Relaxed point defects in MgCd4Se5 (P3m1)

Each is one defect in a periodic cell, named by the atoms that it adds and removes. Nearby atoms may have rearranged, and its site needn't be the most stable one. Unless it was free, the lattice is the bulk crystal's, which may come from another functional.

One Se vacancy (Cd32Mg8Se39, charge +2), relaxed in r2SCAN:
79
Lattice="8.6343 0 0 4.3172 7.4776 0 0 0 35.1317" pbc="T T T"
Mg 8.625 0.017 0.024
Mg 4.306 0.019 0.146
Mg 6.46 3.755 0.144
Mg 10.792 3.753 0.142
Se 8.622 2.5 0.72
Se 6.445 6.263 0.731
Se 10.795 6.262 0.726
Se 4.305 2.513 0.772
Cd 8.66 2.442 3.424
Cd 6.486 6.198 3.432
Cd 10.83 6.197 3.428
Cd 4.342 2.451 3.464
Se 2.163 3.723 4.278
Se 6.496 3.722 4.277
Se 8.647 7.445 4.277
Se 4.328 7.46 4.299
Mg 4.303 0.022 6.868
Mg 8.619 0.026 6.886
Mg 6.463 3.764 6.868
Mg 10.777 3.764 6.869
Se 4.299 2.522 7.584
Se 8.616 2.526 7.592
Se 6.459 6.261 7.589
Se 10.773 6.26 7.591
Cd 4.348 2.445 10.232
Cd 8.665 2.449 10.237
Cd 6.509 6.182 10.236
Cd 10.82 6.181 10.237
Se 2.176 3.711 11.143
Se 6.49 3.712 11.141
Se 4.333 7.451 11.131
Se 8.65 7.452 11.141
Cd 8.587 0.067 13.747
Cd 4.271 0.067 13.76
Cd 6.431 3.805 13.761
Cd 10.744 3.806 13.764
Se 4.287 2.536 14.681
Se 8.604 2.53 14.686
Se 6.442 6.277 14.68
Se 10.767 6.278 14.684
Cd 4.361 2.417 17.276
Cd 8.675 2.408 17.28
Cd 6.514 6.16 17.272
Cd 10.84 6.163 17.277
Se 2.182 3.691 18.217
Se 6.503 3.693 18.224
Se 8.657 7.424 18.226
Se 4.343 7.426 18.273
Cd 4.257 0.058 20.804
Cd 6.412 3.808 20.8
Cd 10.768 3.792 20.793
Cd 8.591 0.056 20.852
Se 4.293 2.52 21.774
Se 8.609 2.533 21.81
Se 10.764 6.259 21.821
Se 6.446 6.262 21.853
Cd 4.342 2.448 24.347
Cd 8.655 2.914 24.331
Cd 10.421 5.963 24.337
Cd 6.895 5.965 24.362
Se 4.341 0.042 25.499
Se 2.226 3.676 25.504
Se 6.437 3.67 25.503
Cd 4.283 0.05 28.238
Cd 2.195 3.759 28.216
Cd 6.42 3.78 28.232
Se 4.319 2.498 29.066
Se 8.632 2.65 29.09
Se 6.478 6.242 29.052
Se 10.718 6.208 29.071
Cd 8.577 0.096 29.186
Cd 4.358 2.431 31.796
Cd 10.748 6.142 31.829
Cd 6.566 6.15 31.806
Cd 8.667 2.55 31.855
Se 4.328 7.462 32.443
Se 2.217 3.697 32.642
Se 6.466 3.709 32.644
Se 8.646 7.462 32.647

One Se vacancy (Cd32Mg8Se39, charge -2), relaxed in r2SCAN:
79
Lattice="8.6343 0 0 4.3172 7.4776 0 0 0 35.1317" pbc="T T T"
Se 4.281 2.556 0.671
Se 8.607 2.584 0.678
Se 6.446 6.312 0.687
Se 10.761 6.318 0.691
Cd 4.334 2.473 3.309
Cd 8.656 2.485 3.314
Cd 6.499 6.216 3.324
Cd 10.813 6.218 3.327
Se 4.322 0.009 4.29
Se 8.641 0.014 4.285
Se 2.165 3.747 4.286
Se 6.476 3.744 4.282
Mg 4.299 0.039 6.869
Mg 8.617 0.041 6.865
Mg 6.457 3.777 6.864
Mg 10.775 3.778 6.868
Se 4.296 2.536 7.636
Se 8.612 2.537 7.637
Se 6.454 6.274 7.638
Se 10.772 6.276 7.639
Cd 4.338 2.464 10.326
Cd 8.652 2.465 10.33
Cd 6.497 6.207 10.33
Cd 10.813 6.212 10.332
Se 2.166 3.734 11.219
Se 6.48 3.733 11.228
Se 4.326 7.472 11.234
Se 8.64 7.473 11.237
Cd 6.434 3.782 13.943
Cd 10.773 3.78 13.931
Cd 4.277 0.047 13.96
Cd 8.607 0.036 13.957
Se 4.298 2.517 14.84
Se 8.62 2.521 14.796
Se 6.459 6.245 14.834
Se 10.772 6.248 14.81
Cd 8.673 2.459 17.529
Cd 4.332 2.434 17.596
Cd 6.518 6.131 17.588
Cd 10.815 6.134 17.552
Se 4.333 7.44 18.333
Se 8.66 7.421 18.393
Se 2.162 3.689 18.471
Se 6.5 3.663 18.451
Cd 4.296 7.436 21.05
Cd 8.653 7.408 21.167
Cd 6.511 3.623 21.263
Cd 10.693 3.726 21.301
Se 4.282 2.42 21.942
Se 6.472 6.153 21.89
Se 10.829 6.218 22.046
Se 8.636 2.326 22.175
Cd 4.188 2.265 24.734
Cd 6.167 6.133 24.67
Cd 11.98 6.068 24.678
Cd 8.664 2.005 25.099
Se 10.723 3.762 25.306
Se 8.541 7.191 25.301
Se 6.425 3.554 25.361
Cd 8.675 0.265 27.24
Cd 4.226 0.052 27.905
Cd 10.668 3.916 27.936
Cd 6.42 3.82 27.988
Se 10.887 6.461 28.726
Se 6.312 6.353 28.793
Se 4.219 2.55 28.872
Se 8.588 2.553 28.929
Cd 10.866 6.29 31.328
Cd 6.442 6.26 31.397
Cd 4.326 2.477 31.473
Cd 8.667 2.555 31.501
Se 10.823 3.847 32.447
Se 8.634 7.464 32.415
Se 8.633 0.069 32.478
Se 6.448 3.802 32.459
Mg 4.289 0.059 34.953
Mg 8.606 0.079 35.001
Mg 6.438 3.819 34.986
Mg 10.772 3.832 34.974

One Se vacancy (Cd32Mg8Se39, charge +1, atomic moments summing to 0.4 μB), loosely relaxed in r2SCAN:
79
Lattice="8.6343 0 0 4.3172 7.4776 0 0 0 35.1317" pbc="T T T"
Mg 8.628 0.017 0.003
Mg 4.31 0.015 0.077
Mg 6.467 3.755 0.076
Mg 10.794 3.753 0.075
Se 8.626 2.506 0.728
Se 6.455 6.259 0.734
Se 10.793 6.257 0.731
Se 4.31 2.511 0.757
Cd 4.347 2.449 3.436
Cd 8.664 2.445 3.412
Cd 6.496 6.193 3.417
Cd 10.829 6.193 3.414
Se 2.17 3.72 4.292
Se 6.496 3.72 4.291
Se 8.649 7.448 4.291
Se 4.331 7.458 4.303
Mg 4.304 0.021 6.879
Mg 8.62 0.024 6.89
Mg 6.464 3.762 6.88
Mg 10.778 3.762 6.88
Se 4.3 2.52 7.604
Se 8.617 2.522 7.61
Se 6.459 6.259 7.609
Se 10.775 6.259 7.61
Cd 4.346 2.444 10.263
Cd 8.662 2.445 10.268
Cd 6.504 6.183 10.266
Cd 10.82 6.183 10.267
Se 2.173 3.712 11.165
Se 6.489 3.712 11.164
Se 4.33 7.451 11.165
Se 8.647 7.452 11.165
Cd 4.273 0.061 13.808
Cd 8.59 0.06 13.808
Cd 6.432 3.8 13.807
Cd 10.749 3.8 13.808
Se 4.289 2.531 14.709
Se 8.606 2.531 14.71
Se 6.447 6.27 14.711
Se 10.765 6.27 14.712
Cd 4.346 2.431 17.338
Cd 8.659 2.435 17.34
Cd 6.498 6.173 17.34
Cd 10.818 6.171 17.341
Se 2.171 3.7 18.257
Se 6.487 3.704 18.26
Se 4.325 7.443 18.266
Se 8.644 7.439 18.257
Cd 4.272 0.04 20.881
Cd 8.632 0.001 20.888
Cd 6.429 3.791 20.883
Cd 10.775 3.773 20.878
Se 4.305 2.503 21.828
Se 8.619 2.489 21.809
Se 10.782 6.247 21.829
Se 6.468 6.242 21.872
Cd 4.394 2.399 24.447
Cd 8.668 2.715 24.385
Cd 10.735 6.12 24.438
Cd 6.32 6.284 24.53
Se 6.481 3.746 25.427
Se 8.62 7.405 25.412
Se 2.236 3.676 25.451
Cd 4.285 0.058 28.086
Cd 2.213 3.751 28.107
Cd 6.413 3.777 28.093
Cd 8.584 0.091 28.817
Se 4.331 2.488 29.037
Se 8.637 2.642 29.036
Se 6.488 6.238 29.016
Se 10.723 6.207 29.025
Cd 4.365 2.434 31.731
Cd 6.538 6.171 31.729
Cd 10.786 6.161 31.746
Cd 8.673 2.513 31.76
Se 4.332 7.465 32.496
Se 2.208 3.705 32.6
Se 6.484 3.717 32.602
Se 8.651 7.453 32.602

One Mg vacancy (Cd32Mg7Se40, charge -2), loosely relaxed in r2SCAN:
79
Lattice="8.6343 0 0 4.3172 7.4776 0 0 0 35.1317" pbc="T T T"
Mg 4.306 0.024 0.097
Mg 8.623 0.014 0.133
Mg 6.46 3.748 0.1
Mg 10.785 3.75 0.102
Se 8.618 2.519 0.727
Se 6.469 6.248 0.716
Se 10.77 6.25 0.72
Se 4.301 2.515 0.771
Cd 8.659 2.372 3.506
Cd 6.426 6.234 3.487
Cd 10.883 6.238 3.492
Cd 4.334 2.462 3.567
Se 6.508 3.736 4.273
Se 10.777 3.74 4.275
Se 8.64 7.437 4.273
Se 4.331 7.449 4.382
Mg 6.541 3.813 6.946
Mg 10.677 3.821 6.947
Mg 8.615 7.419 6.946
Se 8.602 2.453 7.524
Se 6.425 6.286 7.547
Se 10.811 6.306 7.533
Se 4.287 2.536 7.57
Cd 8.672 2.416 10.076
Cd 6.535 6.161 10.093
Cd 10.832 6.175 10.082
Cd 4.351 2.438 10.179
Se 2.164 3.711 11.146
Se 4.344 7.434 11.14
Se 6.506 3.703 11.155
Se 8.658 7.44 11.16
Cd 4.267 0.073 13.747
Cd 8.583 0.069 13.711
Cd 6.427 3.811 13.742
Cd 10.737 3.811 13.734
Se 4.285 2.541 14.74
Se 8.604 2.53 14.738
Se 6.444 6.277 14.741
Se 10.765 6.276 14.739
Cd 4.355 2.436 17.346
Cd 8.674 2.433 17.342
Cd 6.515 6.174 17.345
Cd 10.832 6.173 17.343
Se 2.178 3.707 18.319
Se 6.497 3.706 18.318
Se 4.338 7.445 18.319
Se 8.656 7.445 18.319
Cd 4.281 0.054 20.948
Cd 8.599 0.054 20.948
Cd 6.44 3.792 20.948
Cd 10.757 3.792 20.948
Se 4.298 2.523 21.891
Se 8.615 2.523 21.89
Se 6.457 6.261 21.89
Se 10.774 6.261 21.89
Cd 4.349 2.443 24.547
Cd 8.667 2.443 24.544
Cd 6.508 6.182 24.544
Cd 10.826 6.182 24.544
Se 2.175 3.712 25.454
Se 6.493 3.712 25.453
Se 8.651 7.45 25.454
Se 4.334 7.451 25.453
Cd 4.285 0.045 28.136
Cd 8.602 0.048 28.135
Cd 6.447 3.789 28.135
Cd 10.757 3.789 28.136
Se 4.299 2.52 29.004
Se 8.617 2.518 29.02
Se 6.457 6.258 29.018
Se 10.776 6.259 29.019
Cd 8.663 2.441 31.739
Cd 4.344 2.451 31.716
Cd 6.503 6.188 31.739
Cd 10.825 6.19 31.739
Se 2.176 3.712 32.576
Se 6.488 3.71 32.573
Se 4.334 7.451 32.591
Se 8.65 7.46 32.571

One Mg vacancy (Cd32Mg7Se40, charge -1, atomic moments summing to 0.6 μB), relaxed in r2SCAN:
79
Lattice="8.6343 0 0 4.3172 7.4776 0 0 0 35.1317" pbc="T T T"
Mg 8.616 0.011 0.027
Mg 10.761 3.756 0.048
Mg 4.302 0.024 0.065
Mg 6.468 3.756 0.055
Se 4.292 2.533 0.729
Se 8.611 2.498 0.743
Se 6.454 6.257 0.725
Se 10.774 6.254 0.733
Cd 4.319 2.518 3.446
Cd 6.394 6.246 3.446
Cd 8.652 2.3 3.466
Cd 10.92 6.237 3.45
Se 4.325 0.005 4.191
Se 6.512 3.734 4.253
Se 10.747 3.733 4.275
Se 4.328 7.417 4.511
Mg 4.335 0.247 6.742
Mg 6.592 3.699 6.85
Mg 10.589 3.702 6.873
Se 8.579 2.284 7.541
Se 4.29 2.68 7.6
Se 6.802 6.173 7.648
Se 10.5 6.184 7.635
Cd 8.663 2.465 10.098
Cd 4.354 2.461 10.231
Cd 10.824 6.187 10.226
Cd 6.541 6.186 10.261
Se 4.348 7.46 11.137
Se 4.353 0.004 11.214
Se 2.158 3.704 11.17
Se 6.508 3.706 11.19
Cd 8.606 0.047 13.759
Cd 4.286 0.079 13.835
Cd 6.444 3.793 13.811
Cd 10.742 3.798 13.794
Se 8.615 2.507 14.744
Se 6.459 6.267 14.747
Se 10.783 6.267 14.742
Se 4.291 2.549 14.764
Cd 4.35 2.448 17.397
Cd 8.669 2.441 17.378
Cd 6.507 6.185 17.381
Cd 10.831 6.183 17.378
Se 2.171 3.716 18.319
Se 6.498 3.716 18.317
Se 4.335 7.453 18.32
Se 8.654 7.451 18.314
Cd 4.284 0.049 20.963
Cd 8.601 0.05 20.968
Cd 6.444 3.79 20.966
Cd 10.757 3.79 20.968
Se 4.299 2.52 21.878
Se 8.616 2.52 21.885
Se 6.459 6.26 21.882
Se 10.775 6.26 21.884
Cd 4.346 2.445 24.539
Cd 8.664 2.444 24.546
Cd 6.505 6.184 24.545
Cd 10.823 6.185 24.546
Se 2.174 3.713 25.442
Se 6.489 3.713 25.442
Se 4.332 7.451 25.445
Se 8.648 7.453 25.442
Cd 8.602 0.047 28.122
Cd 4.284 0.051 28.117
Cd 6.441 3.788 28.116
Cd 10.764 3.786 28.117
Se 4.3 2.52 29.007
Se 8.616 2.521 28.994
Se 6.459 6.258 29.002
Se 10.772 6.258 28.999
Cd 4.345 2.448 31.699
Cd 8.658 2.451 31.683
Cd 6.508 6.186 31.692
Cd 10.813 6.186 31.688
Se 4.328 7.453 32.546
Se 2.166 3.714 32.561
Se 6.49 3.715 32.566
Se 8.647 7.456 32.573

One interstitial Se atom (Cd32Mg8Se41, charge -2), relaxed in r2SCAN:
81
Lattice="8.6343 0 0 4.3172 7.4776 0 0 0 35.1317" pbc="T T T"
Mg 8.607 0.007 0.037
Mg 6.476 3.727 0.013
Mg 8.655 7.476 0.033
Se 4.3 2.506 0.639
Se 6.466 6.238 0.577
Se 8.638 2.51 0.671
Se 10.787 6.225 0.73
Cd 4.284 2.449 3.35
Cd 6.488 6.157 3.259
Cd 8.706 2.466 3.389
Cd 10.817 6.074 3.494
Se 6.472 3.698 4.088
Se 4.357 7.431 4.089
Se 8.611 7.424 4.074
Se 2.181 3.632 4.356
Mg 6.421 3.677 6.71
Mg 4.354 7.467 6.704
Mg 8.563 7.475 6.694
Se 10.771 6.302 7.063
Mg 2.153 3.677 7.267
Se 8.501 2.417 7.367
Se 4.394 2.387 7.476
Se 6.456 6.17 7.486
Cd 10.814 6.397 9.726
Se 10.745 3.836 9.852
Cd 8.615 2.381 10.206
Cd 6.505 6.096 10.216
Cd 4.186 2.318 10.426
Se 4.247 7.326 10.936
Se 8.752 7.224 11.033
Se 6.423 3.62 11.242
Se 2.212 1.854 12.525
Cd 0.225 0.297 13.697
Cd 4.114 0.319 13.778
Cd 6.448 3.823 13.931
Cd 10.784 3.839 14.161
Se 10.836 6.432 14.616
Se 6.495 6.268 14.899
Se 4.45 2.628 15.148
Se 8.509 2.611 15.066
Cd 10.867 6.218 17.221
Cd 6.552 6.172 17.48
Cd 8.711 2.441 17.619
Cd 4.538 2.464 17.694
Se 2.26 3.787 18.398
Se 4.346 7.404 18.429
Se 8.728 7.41 18.446
Se 6.615 3.792 18.627
Cd 4.319 0.057 21.035
Cd 8.588 0.065 21.023
Cd 10.759 3.842 20.99
Cd 6.449 3.86 21.205
Se 4.284 2.534 21.985
Se 8.652 2.534 21.989
Se 10.792 6.274 22.015
Se 6.469 6.352 22.035
Cd 4.362 2.429 24.596
Cd 8.704 2.423 24.598
Cd 6.538 6.185 24.642
Cd 10.854 6.165 24.626
Se 2.199 3.697 25.533
Se 6.516 3.697 25.504
Se 4.355 7.443 25.537
Se 8.686 7.448 25.536
Cd 6.46 3.799 28.14
Cd 4.297 0.062 28.17
Cd 8.621 0.059 28.169
Cd 10.778 3.794 28.167
Se 4.322 2.533 29.041
Se 8.63 2.531 29.037
Se 10.791 6.267 29.035
Se 6.475 6.262 29.05
Cd 4.365 2.438 31.701
Cd 8.679 2.436 31.696
Cd 6.523 6.181 31.719
Cd 10.841 6.187 31.691
Se 2.189 3.713 32.535
Se 6.51 3.7 32.547
Se 4.343 7.448 32.561
Se 8.675 7.446 32.558
Mg 10.788 3.757 35.125

One interstitial Se atom (Cd32Mg8Se41, charge -1, atomic moments summing to 0.7 μB), relaxed in r2SCAN:
81
Lattice="8.6343 0 0 4.3172 7.4776 0 0 0 35.1317" pbc="T T T"
Mg 6.473 3.716 0.012
Mg 8.648 7.465 0.001
Mg 12.929 7.47 0.014
Se 6.47 6.229 0.625
Se 4.297 2.487 0.682
Se 8.634 2.49 0.713
Se 10.783 6.204 0.728
Cd 6.511 6.153 3.286
Cd 4.287 2.409 3.369
Cd 8.7 2.422 3.409
Cd 10.818 6.031 3.427
Se 6.469 3.683 4.127
Se 4.34 7.379 4.141
Se 8.646 7.391 4.167
Se 2.177 3.612 4.41
Mg 6.407 3.68 6.708
Mg 4.327 7.361 6.717
Mg 8.614 7.417 6.755
Mg 2.122 3.594 7.198
Se 8.462 2.341 7.347
Se 10.781 6.212 7.335
Se 4.39 2.365 7.535
Se 6.47 6.155 7.543
Cd 8.347 2.277 10.045
Se 10.596 3.63 9.956
Cd 10.871 6.194 10.015
Cd 6.54 6.089 10.234
Cd 4.289 2.264 10.312
Se 8.757 7.214 11.134
Se 4.308 7.34 11.052
Se 6.386 3.632 11.247
Se 2.354 2.167 12.442
Cd 0.227 0.38 13.706
Cd 4.247 0.331 13.802
Cd 6.436 3.863 13.937
Cd 10.79 4.031 14.208
Se 10.885 6.566 14.709
Se 6.517 6.365 14.788
Se 8.558 2.686 14.998
Se 4.414 2.662 15.104
Cd 10.867 6.256 17.33
Cd 6.535 6.249 17.415
Cd 8.672 2.483 17.591
Cd 4.481 2.468 17.688
Se 2.228 3.799 18.372
Se 8.698 7.432 18.429
Se 4.359 7.465 18.406
Se 6.569 3.844 18.519
Cd 8.616 0.078 21.032
Cd 10.782 3.843 20.994
Cd 4.32 0.062 21.052
Cd 6.472 3.857 21.134
Se 4.312 2.549 21.942
Se 8.659 2.551 21.951
Se 6.478 6.333 21.996
Se 10.807 6.286 21.971
Cd 8.694 2.449 24.583
Cd 4.361 2.452 24.575
Cd 6.53 6.2 24.625
Cd 10.848 6.184 24.604
Se 2.196 3.715 25.495
Se 6.512 3.714 25.477
Se 4.35 7.464 25.499
Se 8.68 7.466 25.495
Cd 4.298 0.06 28.141
Cd 8.624 0.059 28.143
Cd 6.459 3.797 28.124
Cd 10.779 3.794 28.141
Se 4.319 2.53 29.019
Se 8.631 2.53 29.015
Se 6.476 6.262 29.027
Se 10.793 6.268 29.011
Cd 4.364 2.431 31.677
Cd 8.674 2.426 31.671
Cd 6.519 6.166 31.691
Cd 10.839 6.175 31.665
Se 2.185 3.7 32.531
Se 8.671 7.436 32.546
Se 6.507 3.69 32.555
Se 4.342 7.437 32.554
Mg 10.783 3.727 35.109

One interstitial Mg atom (Cd32Mg9Se40, charge +2), relaxed in r2SCAN:
81
Lattice="8.6343 0 0 4.3172 7.4776 0 0 0 35.1317" pbc="T T T"
Mg 4.289 0.028 0.109
Mg 8.646 0.029 0.122
Mg 10.783 3.725 0.131
Mg 6.461 3.761 0.054
Se 4.319 2.52 0.739
Se 8.6 2.524 0.734
Se 6.464 6.242 0.739
Se 10.779 6.252 0.689
Cd 4.349 2.458 3.448
Cd 8.645 2.46 3.447
Cd 6.499 6.185 3.447
Cd 10.812 6.197 3.421
Se 2.168 3.724 4.267
Se 6.485 3.721 4.306
Se 4.324 7.458 4.271
Se 8.646 7.458 4.278
Mg 4.304 0.022 6.883
Mg 8.617 0.022 6.878
Mg 6.46 3.763 6.903
Mg 10.777 3.764 6.876
Se 4.294 2.521 7.594
Se 8.618 2.52 7.593
Se 6.456 6.265 7.595
Se 10.774 6.26 7.592
Cd 4.344 2.447 10.253
Cd 8.661 2.447 10.251
Cd 6.502 6.185 10.254
Cd 10.82 6.186 10.251
Se 2.171 3.714 11.15
Se 4.329 7.454 11.15
Se 6.488 3.714 11.156
Se 8.647 7.453 11.15
Cd 4.27 0.07 13.781
Cd 8.59 0.071 13.781
Cd 6.43 3.807 13.791
Cd 10.746 3.803 13.78
Se 4.285 2.536 14.709
Se 8.607 2.537 14.712
Se 6.446 6.28 14.709
Se 10.764 6.275 14.696
Cd 4.346 2.428 17.316
Cd 8.678 2.428 17.32
Cd 6.512 6.179 17.317
Cd 10.829 6.168 17.298
Se 6.494 3.703 18.24
Se 2.178 3.711 18.279
Se 4.327 7.437 18.276
Se 8.661 7.438 18.275
Cd 6.432 3.805 20.821
Cd 4.267 0.07 20.862
Cd 8.568 0.063 20.865
Cd 10.745 3.841 20.866
Se 4.287 2.545 21.807
Se 8.607 2.54 21.81
Se 6.44 6.273 21.805
Se 10.76 6.283 21.95
Cd 4.463 2.459 24.366
Cd 8.541 2.501 24.372
Cd 6.532 6.106 24.363
Cd 10.899 6.101 24.516
Se 0.107 0.047 25.529
Se 4.292 0.002 25.506
Se 2.164 3.567 25.537
Se 6.477 3.738 25.474
Mg 2.231 1.154 26.75
Cd 6.411 3.82 28.132
Cd 8.433 0.009 28.262
Cd 10.727 3.907 28.251
Cd 8.853 7.402 28.258
Se 4.248 2.461 28.919
Se 6.479 6.363 28.893
Se 8.615 2.517 28.986
Se 10.827 6.203 29.332
Cd 4.344 2.444 31.708
Cd 8.632 2.462 31.749
Cd 6.507 6.22 31.7
Cd 10.836 6.159 32.174
Se 6.468 3.746 32.497
Se 0.067 0.01 32.597
Se 2.172 3.624 32.61
Se 8.62 7.476 32.578

One interstitial Cd atom (Cd33Mg8Se40, charge +2), relaxed in r2SCAN:
81
Lattice="8.6343 0 0 4.3172 7.4776 0 0 0 35.1317" pbc="T T T"
Mg 4.262 0.001 0.115
Mg 8.617 0.012 0.133
Mg 6.418 3.739 0.073
Mg 10.754 3.715 0.132
Se 4.279 2.492 0.746
Se 8.57 2.511 0.732
Se 6.435 6.222 0.747
Se 10.752 6.236 0.7
Cd 8.626 2.451 3.447
Cd 10.793 6.187 3.427
Cd 4.321 2.442 3.456
Cd 6.478 6.172 3.455
Se 2.145 3.715 4.273
Se 6.461 3.706 4.305
Se 4.304 7.45 4.274
Se 8.624 7.443 4.286
Mg 4.286 0.02 6.89
Mg 8.6 0.022 6.88
Mg 6.442 3.76 6.903
Mg 10.76 3.763 6.88
Se 4.277 2.519 7.595
Se 8.601 2.52 7.594
Se 6.438 6.261 7.595
Se 10.759 6.259 7.593
Cd 4.34 2.452 10.253
Cd 8.659 2.452 10.251
Cd 6.498 6.19 10.253
Cd 10.819 6.191 10.252
Se 2.168 3.72 11.149
Se 8.645 7.457 11.148
Se 6.485 3.719 11.152
Se 4.327 7.46 11.151
Cd 4.282 0.087 13.777
Cd 8.604 0.092 13.78
Cd 6.439 3.827 13.784
Cd 10.758 3.828 13.778
Se 4.297 2.556 14.701
Se 8.619 2.561 14.705
Se 6.46 6.299 14.705
Se 10.778 6.299 14.696
Cd 4.38 2.469 17.307
Cd 8.714 2.483 17.311
Cd 6.551 6.219 17.312
Cd 10.874 6.218 17.298
Se 6.527 3.742 18.236
Se 0.057 0.012 18.263
Se 4.383 0.001 18.267
Se 2.218 3.759 18.27
Cd 8.657 0.124 20.848
Cd 6.482 3.841 20.817
Cd 4.319 0.115 20.852
Cd 10.809 3.887 20.856
Se 4.339 2.582 21.808
Se 8.67 2.597 21.802
Se 6.504 6.305 21.801
Se 10.837 6.345 21.899
Cd 4.536 2.46 24.365
Cd 8.66 2.539 24.367
Cd 6.637 6.105 24.359
Cd 11.037 6.165 24.451
Se 0.216 0.074 25.505
Se 2.254 3.68 25.524
Se 6.556 3.731 25.467
Se 8.751 7.437 25.458
Cd 2.399 1.24 26.81
Cd 6.354 3.79 28.116
Cd 8.538 0.075 28.236
Cd 10.664 3.909 28.286
Cd 8.875 7.305 28.262
Se 4.211 2.402 28.919
Se 6.499 6.296 28.947
Se 8.56 2.556 29.055
Se 10.929 6.226 29.299
Cd 4.286 2.401 31.731
Cd 6.482 6.185 31.729
Cd 8.581 2.455 31.807
Cd 10.831 6.152 32.118
Se 6.402 3.714 32.522
Se 2.137 3.625 32.609
Se 8.605 7.433 32.584
Se 4.365 7.472 32.613

Se in place of one Mg atom (Cd32Mg7Se41, charge -2), loosely relaxed in r2SCAN:
80
Lattice="8.6343 0 0 4.3172 7.4776 0 0 0 35.1317" pbc="T T T"
Mg 10.777 3.796 0.043
Mg 4.312 0.087 0.106
Mg 8.644 0.06 0.101
Mg 6.464 3.832 0.069
Se 4.303 2.597 0.728
Se 8.611 2.572 0.678
Se 10.785 6.291 0.658
Se 6.482 6.315 0.751
Cd 8.616 2.445 3.43
Cd 10.937 6.243 3.399
Cd 4.315 2.614 3.5
Cd 6.491 6.307 3.556
Se 4.43 0.093 4.155
Se 8.652 0.045 4.306
Se 6.502 3.809 4.296
Se 10.724 3.784 4.28
Mg 4.991 0.235 6.701
Mg 10.46 3.645 6.957
Mg 6.484 3.88 6.997
Se 8.403 2.192 7.493
Se 4.22 2.503 7.518
Se 11.251 6.043 7.629
Se 5.325 6.141 7.594
Se 8.151 5.833 7.764
Cd 6.294 6.141 10.035
Cd 4.226 2.378 10.135
Cd 8.477 2.358 10.051
Cd 10.641 6.132 10.182
Se 10.637 3.626 11.117
Se 6.346 3.686 11.141
Se 8.458 7.404 11.165
Se 12.785 7.431 11.227
Cd 4.151 0.115 13.738
Cd 10.619 3.818 13.704
Cd 6.303 3.854 13.724
Cd 8.444 0.116 13.782
Se 4.171 2.576 14.74
Se 6.328 6.312 14.744
Se 10.63 6.276 14.738
Se 8.479 2.587 14.755
Cd 4.29 2.462 17.341
Cd 6.449 6.198 17.338
Cd 10.758 6.192 17.336
Cd 8.606 2.465 17.351
Se 6.427 3.735 18.322
Se 10.749 3.731 18.323
Se 8.588 7.473 18.317
Se 12.9 7.469 18.311
Cd 4.245 0.081 20.941
Cd 8.559 0.08 20.935
Cd 6.402 3.82 20.946
Cd 10.72 3.819 20.947
Se 4.262 2.548 21.89
Se 8.579 2.547 21.888
Se 6.419 6.29 21.886
Se 10.738 6.288 21.888
Cd 4.339 2.465 24.537
Cd 8.657 2.464 24.536
Cd 6.497 6.204 24.533
Cd 10.816 6.201 24.535
Se 6.483 3.734 25.444
Se 4.323 7.471 25.448
Se 8.642 7.471 25.443
Se 2.164 3.733 25.451
Cd 4.288 0.068 28.118
Cd 8.601 0.07 28.124
Cd 6.446 3.812 28.121
Cd 10.757 3.813 28.129
Se 4.301 2.542 28.994
Se 8.615 2.541 29.007
Se 6.461 6.283 29.002
Se 10.776 6.283 29.013
Cd 4.352 2.481 31.699
Cd 8.656 2.474 31.718
Cd 6.516 6.23 31.711
Cd 10.825 6.231 31.728
Se 2.175 3.744 32.536
Se 0.027 0.006 32.57
Se 4.336 0.021 32.576
Se 6.489 3.756 32.554

Mg in place of one Se atom (Cd32Mg9Se39, charge +2), relaxed in r2SCAN:
80
Lattice="8.6343 0 0 4.3172 7.4776 0 0 0 35.1317" pbc="T T T"
Mg 4.332 0.015 0.044
Mg 8.656 0.052 0.106
Mg 2.237 3.791 0.106
Mg 6.453 3.786 0.106
Se 8.66 2.565 0.629
Se 4.338 2.49 0.732
Se 6.478 6.288 0.691
Se 10.82 6.294 0.68
Cd 8.678 2.498 3.39
Cd 6.512 6.229 3.427
Cd 10.84 6.229 3.418
Cd 4.362 2.458 3.451
Se 0.028 0.03 4.24
Se 6.508 3.749 4.243
Se 2.188 3.751 4.239
Se 8.664 7.464 4.27
Mg 4.306 0.04 6.889
Mg 8.623 0.055 6.871
Mg 6.468 3.785 6.87
Mg 10.781 3.788 6.868
Se 4.301 2.546 7.56
Se 8.621 2.55 7.57
Se 6.454 6.282 7.565
Se 10.783 6.284 7.569
Cd 4.332 2.474 10.24
Cd 8.652 2.479 10.249
Cd 6.484 6.211 10.244
Cd 10.813 6.213 10.249
Se 4.316 0.001 11.123
Se 8.635 0.008 11.138
Se 2.163 3.742 11.137
Se 6.474 3.741 11.134
Cd 4.247 0.088 13.772
Cd 8.569 0.097 13.788
Cd 6.403 3.828 13.784
Cd 10.732 3.831 13.786
Se 4.266 2.551 14.699
Se 8.584 2.569 14.693
Se 6.424 6.299 14.694
Se 10.74 6.305 14.691
Cd 4.327 2.435 17.325
Cd 8.645 2.504 17.318
Cd 6.474 6.212 17.318
Cd 10.804 6.221 17.313
Se 8.626 0.028 18.25
Se 2.169 3.751 18.25
Se 6.455 3.741 18.258
Se 8.62 7.45 18.298
Cd 8.572 0.011 20.849
Cd 10.763 3.848 20.849
Cd 4.232 0.075 20.908
Cd 6.398 3.824 20.859
Se 4.272 2.54 21.843
Se 8.608 2.547 21.795
Se 6.404 6.27 21.907
Se 10.76 6.294 21.906
Cd 8.702 3.227 24.247
Cd 4.36 2.12 24.409
Cd 5.952 6.234 24.49
Cd 11.319 6.307 24.46
Se 8.6 7.091 25.24
Se 6.396 3.631 25.418
Se 2.347 3.695 25.435
Mg 4.265 6.029 26.91
Cd 8.594 7.445 27.8
Cd 2.156 3.586 28.036
Cd 6.444 3.582 28.043
Se 6.308 6.226 28.759
Se 10.903 6.24 28.797
Se 4.304 2.328 28.955
Se 8.639 2.88 29.282
Cd 8.598 0.336 29.61
Cd 4.406 2.328 31.633
Cd 6.566 6.093 31.585
Cd 10.788 6.1 31.631
Cd 8.72 2.637 32.099
Se 4.36 7.461 32.385
Se 8.659 7.358 32.5
Se 2.361 3.722 32.595
Se 6.417 3.715 32.59
